Relaxed surfaces of Ag8GaAl2 (C2/m)

Miller indices refer to the conventional cell with roughly a = 14.7 Å, b = 4.1 Å, c = 6.5 Å, beta = 105.2°. A slab's termination, or an adsorbate's site, needn't be the most stable one. Unless it was free, the lattice is the bulk crystal's, which may come from another functional.

A (51-1) slab (32 Ag, 8 Al and 4 Ga atoms), relaxed in r2SCAN:
44
Lattice="7.6324 0 0 0.3244 10.283 0 0 0 21.5674" pbc="T T F"
Ga 7.614 0.055 7.147
Ag 2.112 1.906 7.245
Ag 7.075 2.959 7.177
Ag 4.301 3.785 7.235
Al 6.408 5.622 7.217
Ag 3.661 6.535 7.194
Ag 0.878 7.343 7.191
Ag 4.973 0.959 7.337
Al 1.583 4.674 7.279
Ag 5.886 8.371 7.341
Ag 3.055 9.359 7.271
Al 4.133 8.193 9.485
Ag 1.317 9.104 9.517
Ag 0.425 1.611 9.584
Ga 5.39 2.606 9.556
Ag 2.657 3.538 9.599
Ag 7.531 4.499 9.601
Ag 4.856 5.466 9.605
Ag 2.101 6.33 9.632
Ag 3.216 0.645 9.677
Al 6.989 7.205 9.657
Ag 6.211 9.907 9.748
Ag 2.637 8.094 11.82
Al 1.534 0.513 11.911
Ag 6.422 1.388 11.935
Ag 5.308 7.073 11.891
Ag 3.667 2.252 11.963
Ag 0.992 3.219 11.966
Ag 5.866 4.18 11.968
Ga 3.133 5.112 12.012
Ag 0.466 6.107 11.984
Ag 7.531 8.897 12.05
Al 4.714 9.808 12.083
Ag 3.55 6.759 14.23
Ag 2.962 9.63 14.226
Al 6.94 3.044 14.288
Ag 4.222 3.933 14.333
Ag 6.412 5.812 14.322
Ag 5.792 8.642 14.296
Ag 0.013 0.376 14.376
Ag 4.863 1.183 14.373
Al 2.115 2.096 14.351
Ag 1.448 4.759 14.391
Ga 0.909 7.663 14.42

A (51-1) slab with H2O added as an adsorbate (32 Ag, 8 Al, 4 Ga, 2 H and 1 O atoms), relaxed in r2SCAN with the first 22 atoms held:
47
Lattice="7.6324 0 0 0.3244 10.283 0 0 0 21.5674" pbc="T T F"
Ga 7.614 0.055 5.897
Ag 7.075 2.959 5.927
Ag 3.661 6.535 5.944
Ag 0.878 7.343 5.941
Ag 2.112 1.906 5.995
Ag 4.301 3.785 5.985
Al 1.583 4.674 6.029
Al 6.408 5.622 5.967
Ag 3.055 9.359 6.021
Ag 4.973 0.959 6.087
Ag 5.886 8.371 6.091
Al 4.133 8.193 8.235
Ag 0.425 1.611 8.334
Ga 5.39 2.606 8.306
Ag 2.657 3.538 8.349
Ag 1.317 9.104 8.267
Ag 3.216 0.645 8.427
Ag 7.531 4.499 8.351
Ag 4.856 5.466 8.355
Ag 2.101 6.33 8.382
Al 6.989 7.205 8.407
Ag 6.211 9.907 8.498
Ag 5.304 7.062 10.645
Ag 2.635 8.087 10.579
Al 1.529 0.499 10.652
Ag 6.424 1.386 10.671
Ag 3.643 2.237 10.745
Ag 0.996 3.21 10.71
Ag 5.871 4.173 10.711
Ag 0.468 6.098 10.726
Ga 3.135 5.108 10.753
Ag 7.52 8.888 10.79
Al 4.719 9.809 10.816
Al 6.959 3.018 13.009
Ag 3.576 6.749 12.994
Ag 2.999 9.64 12.965
Ag 0.051 0.361 13.089
Ag 4.899 1.173 13.109
Ag 4.256 3.923 13.069
Ag 1.486 4.725 13.107
Ag 6.447 5.808 13.072
Ga 0.947 7.671 13.124
Ag 5.803 8.637 13.057
Al 2.131 2.082 13.363
O 2.339 2.003 15.41
H 2.594 1.097 15.646
H 3.086 2.572 15.656

A (51-1) slab with NH3 added as an adsorbate (32 Ag, 8 Al, 4 Ga, 3 H and 1 N atoms), relaxed in r2SCAN with the first 22 atoms held:
48
Lattice="7.6324 0 0 0.3244 10.283 0 0 0 21.5674" pbc="T T F"
Ga 7.614 0.055 5.897
Ag 7.075 2.959 5.927
Ag 3.661 6.535 5.944
Ag 0.878 7.343 5.941
Ag 2.112 1.906 5.995
Ag 4.301 3.785 5.985
Al 1.583 4.674 6.029
Al 6.408 5.622 5.967
Ag 3.055 9.359 6.021
Ag 4.973 0.959 6.087
Ag 5.886 8.371 6.091
Al 4.133 8.193 8.235
Ag 0.425 1.611 8.334
Ga 5.39 2.606 8.306
Ag 2.657 3.538 8.349
Ag 1.317 9.104 8.267
Ag 3.216 0.645 8.427
Ag 7.531 4.499 8.351
Ag 4.856 5.466 8.355
Ag 2.101 6.33 8.382
Al 6.989 7.205 8.407
Ag 6.211 9.907 8.498
Al 1.549 0.539 10.645
Ag 5.315 7.113 10.619
Ag 2.643 8.115 10.577
Ag 6.419 1.411 10.669
Ag 3.668 2.299 10.694
Ag 0.988 3.233 10.724
Ag 0.468 6.139 10.698
Ag 5.901 4.202 10.758
Ga 3.145 5.148 10.754
Ag 7.539 8.932 10.811
Al 4.706 9.855 10.823
Ag 6.453 5.882 13.046
Ag 3.611 6.801 12.992
Ag 2.985 9.661 12.984
Ag 0.034 0.455 13.091
Ag 4.879 1.238 13.102
Al 2.156 2.127 13.079
Ag 4.258 3.979 13.077
Ag 1.492 4.805 13.076
Ga 0.968 7.689 13.124
Ag 5.811 8.705 13.053
Al 6.965 3.093 13.361
N 6.937 3.233 15.445
H 6.308 3.975 15.741
H 0.232 3.434 15.813
H 6.612 2.359 15.851

A (51-1) slab with NH3 added as an adsorbate (32 Ag, 8 Al, 4 Ga, 3 H and 1 N atoms), relaxed in r2SCAN with the first 22 atoms held:
48
Lattice="7.6324 0 0 0.3244 10.283 0 0 0 21.5674" pbc="T T F"
Ga 7.614 0.055 5.897
Ag 7.075 2.959 5.927
Ag 3.661 6.535 5.944
Ag 0.878 7.343 5.941
Ag 2.112 1.906 5.995
Ag 4.301 3.785 5.985
Al 1.583 4.674 6.029
Al 6.408 5.622 5.967
Ag 3.055 9.359 6.021
Ag 4.973 0.959 6.087
Ag 5.886 8.371 6.091
Al 4.133 8.193 8.235
Ag 0.425 1.611 8.334
Ga 5.39 2.606 8.306
Ag 2.657 3.538 8.349
Ag 1.317 9.104 8.267
Ag 3.216 0.645 8.427
Ag 7.531 4.499 8.351
Ag 4.856 5.466 8.355
Ag 2.101 6.33 8.382
Al 6.989 7.205 8.407
Ag 6.211 9.907 8.498
Ag 2.653 8.13 10.547
Al 1.538 0.53 10.632
Ag 5.33 7.102 10.64
Ag 6.423 1.403 10.666
Ag 3.672 2.277 10.693
Ag 0.996 3.23 10.725
Ag 5.875 4.192 10.699
Ag 0.487 6.118 10.699
Ga 3.139 5.111 10.758
Ag 7.527 8.913 10.876
Al 4.762 9.817 10.887
Ag 3.615 6.754 12.933
Al 6.971 3.083 13.034
Ag 6.486 5.827 13.02
Ag 2.952 9.668 12.954
Ag 0.039 0.468 13.097
Ag 4.872 1.248 13.106
Al 2.177 2.124 13.098
Ag 4.284 3.977 13.1
Ag 1.506 4.768 13.14
Ga 1.06 7.622 13.058
Ag 5.781 8.704 13.135
N 5.817 8.421 15.489
H 5.393 7.541 15.76
H 6.762 8.442 15.855
H 5.291 9.172 15.922

A (112) slab (32 Ag, 8 Al and 4 Ga atoms), relaxed in r2SCAN:
44
Lattice="7.4994 0 0 -0.5668 10.4587 0 0 0 21.6546" pbc="T T F"
Ga 5.283 6.459 7.226
Ag 3.073 8.391 7.234
Ag 4.095 0.773 7.252
Ag 7.021 1.683 7.27
Al 2.091 2.645 7.298
Ag 4.698 3.622 7.27
Ag 2.607 5.522 7.258
Ag 0.382 7.407 7.314
Ag 5.778 9.311 7.308
Al 0.948 10.216 7.3
Ag -0.05 4.514 7.357
Ag 5.231 2.046 9.589
Al 0.332 2.957 9.626
Ag 2.987 3.932 9.648
Al 0.929 5.902 9.566
Ag 3.557 6.807 9.641
Ga 4.084 9.658 9.593
Ag 7.332 0.095 9.668
Ag 2.486 1.149 9.67
Ag 5.806 4.926 9.692
Ag 1.449 8.756 9.655
Ag 6.3 7.697 9.794
Ag 1.261 4.368 11.861
Ag 5.642 0.458 11.984
Ag 0.796 1.512 11.987
Ag 6.112 3.31 12
Ag 4.005 5.258 12.013
Ag 1.756 7.14 11.962
Ag 4.574 8.134 12.007
Al -0.27 9.109 12.028
Ga 3.478 2.408 12.062
Al 6.633 6.163 12.089
Ag 2.33 10.02 12.066
Ag 1.784 2.755 14.346
Ag 7.179 4.658 14.341
Ag 0.112 7.551 14.297
Ag 4.033 0.834 14.403
Al 6.613 1.849 14.354
Ag 4.488 3.675 14.421
Ga 2.278 5.607 14.429
Ag 4.954 6.544 14.396
Ag 2.863 8.444 14.385
Al 5.47 9.421 14.357
Ag 0.54 10.383 14.385

A (112) slab with H2O added as an adsorbate (32 Ag, 8 Al, 4 Ga, 2 H and 1 O atoms), relaxed in r2SCAN with the first 22 atoms held:
47
Lattice="7.4994 0 0 -0.5668 10.4587 0 0 0 21.6546" pbc="T T F"
Ag 4.095 0.773 6.002
Ag 7.021 1.683 6.02
Al 2.091 2.645 6.048
Ag 4.698 3.622 6.02
Ag 2.607 5.522 6.008
Ga 5.283 6.459 5.976
Ag 3.073 8.391 5.984
Ag -0.05 4.514 6.107
Ag 0.382 7.407 6.064
Ag 5.778 9.311 6.058
Al 0.948 10.216 6.05
Ag 5.231 2.046 8.339
Al 0.929 5.902 8.316
Ga 4.084 9.658 8.343
Ag 7.332 0.095 8.418
Ag 2.486 1.149 8.42
Al 0.332 2.957 8.376
Ag 2.987 3.932 8.398
Ag 5.806 4.926 8.442
Ag 3.557 6.807 8.391
Ag 1.449 8.756 8.405
Ag 6.3 7.697 8.544
Ag 1.261 4.373 10.593
Ag 5.649 0.454 10.715
Ag 0.796 1.512 10.737
Ag 1.763 7.141 10.712
Ga 3.489 2.411 10.766
Ag 6.128 3.307 10.777
Ag 4.004 5.263 10.768
Al 6.622 6.171 10.839
Ag 4.588 8.134 10.773
Al -0.251 9.113 10.752
Ag 2.344 10.02 10.81
Ag 1.845 2.788 13.035
Ag 0.13 7.592 13.035
Ag 4.084 0.863 13.121
Ag 7.235 4.707 13.079
Ag 2.895 8.467 13.135
Al 5.515 9.457 13.1
Ag 0.579 10.418 13.124
Ag 4.549 3.691 13.16
Ga 2.319 5.645 13.175
Ag 4.983 6.557 13.162
Al 6.668 1.869 13.349
O 6.858 2.076 15.394
H 0.293 1.95 15.625
H 6.643 2.997 15.614

A (112) slab with NH3 added as an adsorbate (32 Ag, 8 Al, 4 Ga, 3 H and 1 N atoms), relaxed in r2SCAN with the first 22 atoms held:
48
Lattice="7.4994 0 0 -0.5668 10.4587 0 0 0 21.6546" pbc="T T F"
Ag 4.095 0.773 6.002
Ag 7.021 1.683 6.02
Al 2.091 2.645 6.048
Ag 4.698 3.622 6.02
Ag 2.607 5.522 6.008
Ga 5.283 6.459 5.976
Ag 3.073 8.391 5.984
Ag -0.05 4.514 6.107
Ag 0.382 7.407 6.064
Ag 5.778 9.311 6.058
Al 0.948 10.216 6.05
Ag 5.231 2.046 8.339
Al 0.929 5.902 8.316
Ga 4.084 9.658 8.343
Ag 7.332 0.095 8.418
Ag 2.486 1.149 8.42
Al 0.332 2.957 8.376
Ag 2.987 3.932 8.398
Ag 5.806 4.926 8.442
Ag 3.557 6.807 8.391
Ag 1.449 8.756 8.405
Ag 6.3 7.697 8.544
Ag 1.266 4.376 10.591
Ag 5.655 0.458 10.713
Ag 0.803 1.513 10.739
Ag 1.769 7.143 10.715
Al -0.247 9.11 10.745
Ga 3.488 2.414 10.767
Ag 6.13 3.309 10.782
Ag 4.007 5.269 10.763
Al 6.626 6.173 10.84
Ag 4.592 8.138 10.775
Ag 2.351 10.019 10.805
Ag 1.843 2.788 13.046
Ag 0.138 7.59 13.038
Ag 4.098 0.871 13.109
Ag 4.54 3.701 13.148
Ag 7.241 4.707 13.079
Ag 2.902 8.476 13.139
Al 5.521 9.464 13.088
Ag 0.588 10.413 13.115
Ga 2.327 5.649 13.182
Ag 4.989 6.561 13.161
Al 6.695 1.898 13.398
N 6.762 1.983 15.477
H 0.186 1.732 15.821
H 6.547 2.923 15.797
H 6.084 1.343 15.883

A (112) slab with NH3 added as an adsorbate (32 Ag, 8 Al, 4 Ga, 3 H and 1 N atoms), relaxed in r2SCAN with the first 22 atoms held:
48
Lattice="7.4994 0 0 -0.5668 10.4587 0 0 0 21.6546" pbc="T T F"
Ag 4.095 0.773 6.002
Ag 7.021 1.683 6.02
Al 2.091 2.645 6.048
Ag 4.698 3.622 6.02
Ag 2.607 5.522 6.008
Ga 5.283 6.459 5.976
Ag 3.073 8.391 5.984
Ag -0.05 4.514 6.107
Ag 0.382 7.407 6.064
Ag 5.778 9.311 6.058
Al 0.948 10.216 6.05
Ag 5.231 2.046 8.339
Al 0.929 5.902 8.316
Ga 4.084 9.658 8.343
Ag 7.332 0.095 8.418
Ag 2.486 1.149 8.42
Al 0.332 2.957 8.376
Ag 2.987 3.932 8.398
Ag 5.806 4.926 8.442
Ag 3.557 6.807 8.391
Ag 1.449 8.756 8.405
Ag 6.3 7.697 8.544
Ag 1.238 4.355 10.604
Ag 5.608 0.446 10.687
Ag 6.096 3.309 10.743
Ag 1.723 7.128 10.691
Ag 4.574 8.115 10.741
Ag 0.78 1.477 10.768
Ga 3.453 2.408 10.801
Ag 3.972 5.259 10.769
Al -0.264 9.137 10.84
Ag 2.306 10.007 10.834
Al 6.594 6.135 10.856
Al 6.618 1.88 13.049
Ag 0.09 7.516 13.032
Ag 4.066 0.854 13.1
Ag 1.79 2.781 13.061
Ag 7.17 4.653 13.121
Ag 2.86 8.397 13.1
Al 5.41 9.394 13.074
Ag 4.478 3.685 13.171
Ga 2.263 5.622 13.196
Ag 4.946 6.528 13.168
Ag 0.512 10.357 13.234
N 1.018 10.371 15.585
H 2.215 0.679 15.794
H 1.475 9.508 15.857
H 0.751 0.024 16.15
